Relaxed surfaces of WSc3Ti4N8 (R-3m)

Miller indices refer to the conventional cell with roughly a = 6.2 Å, c = 15.1 Å. A slab's termination, or an adsorbate's site, needn't be the most stable one. Unless it was free, the lattice is the bulk crystal's, which may come from another functional.

A (01-12) slab (16 N, 6 Sc, 8 Ti and 2 W atoms), relaxed in RPBE with the first 16 atoms held:
32
Lattice="6.1705 0 0 0 6.1816 0 0 0 21.5236" pbc="T T F"
Sc 3.085 0.034 6.227
N 1.468 1.55 6.175
N 4.703 1.55 6.175
N 1.528 4.601 6.173
N 4.643 4.601 6.173
Ti 0 3.098 6.367
Ti 3.085 3.215 6.392
W 0 6.081 6.427
Sc 1.543 1.562 8.419
Sc 4.628 1.562 8.419
N 0 3.161 8.381
N 3.085 3.157 8.405
Ti 1.543 4.653 8.419
Ti 4.628 4.653 8.419
N 0 6.149 8.432
N 3.085 6.145 8.456
Ti 0 0.028 10.599
N 1.529 1.491 10.624
N 4.642 1.491 10.624
Sc 0 3.124 10.591
N 1.588 4.642 10.621
N 4.582 4.642 10.621
Ti 3.085 6.161 10.577
W 3.085 2.991 10.746
Ti 1.582 1.573 12.632
Ti 4.588 1.573 12.632
N 0 0.053 12.735
N 3.085 0.078 12.796
N 0 3.011 12.837
Sc 1.55 4.64 12.791
Sc 4.62 4.64 12.791
N 3.085 3.045 12.945

A (01-12) slab with CO added as an adsorbate (1 C, 16 N, 1 O, 6 Sc, 8 Ti and 2 W atoms), relaxed in RPBE with the first 16 atoms held:
34
Lattice="6.1705 0 0 0 6.1816 0 0 0 21.5236" pbc="T T F"
N 3.085 0.096 6.227
N 0 3.028 6.185
N 3.085 3.059 6.182
N 0 0.076 6.289
Sc 1.551 4.653 6.266
Sc 4.62 4.653 6.266
Ti 1.572 1.58 6.399
Ti 4.599 1.58 6.399
Ti 0 0.011 8.421
Ti 3.085 0.011 8.421
N 1.558 1.522 8.387
N 4.613 1.522 8.387
Sc 0 3.102 8.421
W 3.085 3.102 8.421
N 1.558 4.682 8.456
N 4.613 4.682 8.456
N 0 6.158 10.542
Sc 1.546 1.544 10.612
Sc 4.625 1.544 10.612
N 3.086 3.191 10.645
N 0 3.164 10.695
Ti 1.52 4.71 10.673
Ti 4.651 4.71 10.673
N 3.085 6.16 10.668
Ti 3.085 3.165 12.641
Ti 0 3.096 12.685
N 1.533 1.65 12.823
N 4.638 1.65 12.823
N 1.561 4.59 12.794
N 4.609 4.59 12.794
W 0 6.143 12.831
Sc 3.085 0.054 12.878
C 0 6.119 14.816
O 0.001 6.084 15.991

A (01-12) slab (16 N, 6 Sc, 8 Ti and 2 W atoms), relaxed in RPBE with the first 16 atoms held:
32
Lattice="6.1705 0 0 0 6.1816 0 0 0 21.5236" pbc="T T F"
N 3.085 0.096 6.227
N 0 3.028 6.185
N 3.085 3.059 6.182
N 0 0.076 6.289
Sc 1.551 4.653 6.266
Sc 4.62 4.653 6.266
Ti 1.572 1.58 6.399
Ti 4.599 1.58 6.399
Ti 0 0.011 8.421
Ti 3.085 0.011 8.421
N 1.558 1.522 8.387
N 4.613 1.522 8.387
Sc 0 3.102 8.421
W 3.085 3.102 8.421
N 1.558 4.682 8.456
N 4.613 4.682 8.456
N 0 0.004 10.549
Sc 1.562 1.565 10.581
Sc 4.609 1.565 10.582
N 3.085 6.161 10.642
N 0 3.152 10.673
N 3.086 3.196 10.657
Ti 1.521 4.702 10.674
Ti 4.65 4.702 10.675
Ti 3.085 3.235 12.649
W 0 6.079 12.588
Ti 0 3.082 12.666
Sc 3.085 0.062 12.834
N 1.47 1.572 12.844
N 4.7 1.572 12.844
N 1.53 4.611 12.875
N 4.641 4.61 12.875
